Relaxed structures from a DFT study of the reaction SiF4* → SiF3* + F* on Mo(110) precovered with 14.3 Si per nm²

They can include metastable forms and reference structures, such as a clean host or a free molecule. Learned potentials proposed many of the starting structures, and made any amorphous part.

A slab (Mo64Si16), relaxed in rev-vdW-DF2 with the first 32 atoms held:
80
Lattice="10.9074 0 0 -3.6358 10.2836 0 0 0 27.5" pbc="T T F"
Mo 0 0 6
Mo 2.727 0 6
Mo 5.454 0 6
Mo 8.181 0 6
Mo -0.909 2.571 6
Mo 1.818 2.571 6
Mo 4.545 2.571 6
Mo 7.272 2.571 6
Mo -1.818 5.142 6
Mo 0.909 5.142 6
Mo 3.636 5.142 6
Mo 6.363 5.142 6
Mo -2.727 7.713 6
Mo 0 7.713 6
Mo 2.727 7.713 6
Mo 5.454 7.713 6
Mo 0.909 1.285 8.226
Mo 3.636 1.285 8.226
Mo 6.363 1.285 8.226
Mo 9.089 1.285 8.226
Mo 0 3.856 8.226
Mo 2.727 3.856 8.226
Mo 5.454 3.856 8.226
Mo 8.181 3.856 8.226
Mo -0.909 6.427 8.226
Mo 1.818 6.427 8.226
Mo 4.545 6.427 8.226
Mo 7.272 6.427 8.226
Mo -1.818 8.998 8.226
Mo 0.909 8.998 8.226
Mo 3.636 8.998 8.226
Mo 6.363 8.998 8.226
Mo -0.006 0.019 10.433
Mo 7.272 2.57 10.438
Mo -1.791 5.145 10.439
Mo 3.646 5.145 10.447
Mo 6.361 5.136 10.419
Mo 2.729 7.729 10.449
Mo 5.446 7.715 10.41
Mo 8.179 7.699 10.437
Mo 2.725 0.001 10.471
Mo 5.438 0.003 10.463
Mo 8.167 0.011 10.462
Mo 1.824 2.568 10.478
Mo 4.539 2.574 10.481
Mo 9.998 2.569 10.474
Mo 0.919 5.13 10.46
Mo -0.001 7.696 10.451
Mo 6.357 1.271 12.625
Mo 8.145 3.876 12.574
Mo 1.844 6.423 12.64
Mo 7.295 6.432 12.613
Mo 4.613 6.466 12.647
Mo -1.826 9.001 12.642
Mo 0.887 8.958 12.647
Mo 6.351 9.002 12.556
Mo 0.91 1.276 12.678
Mo -0.002 3.837 12.738
Mo 2.732 3.861 12.668
Mo 5.449 3.876 12.713
Mo -0.929 6.415 12.711
Mo 3.613 8.996 12.706
Mo 3.635 1.286 12.809
Mo 9.1 1.274 12.764
Si 7.2 2.765 14.639
Si 5.253 0.11 14.701
Si 3.805 5.152 14.67
Si 6.384 7.627 14.737
Si 7.193 10.035 14.699
Si 1.976 2.597 14.823
Si 9.295 4.227 14.842
Si 1.246 5.094 14.777
Si 2.366 0.093 14.88
Si 7.691 0.338 14.858
Si -0.4 2.135 14.91
Si 4.607 2.791 14.897
Si 1.616 7.809 14.877
Si -0.719 8.039 14.861
Si 8.493 6.445 14.98
Si 4.034 7.612 14.975
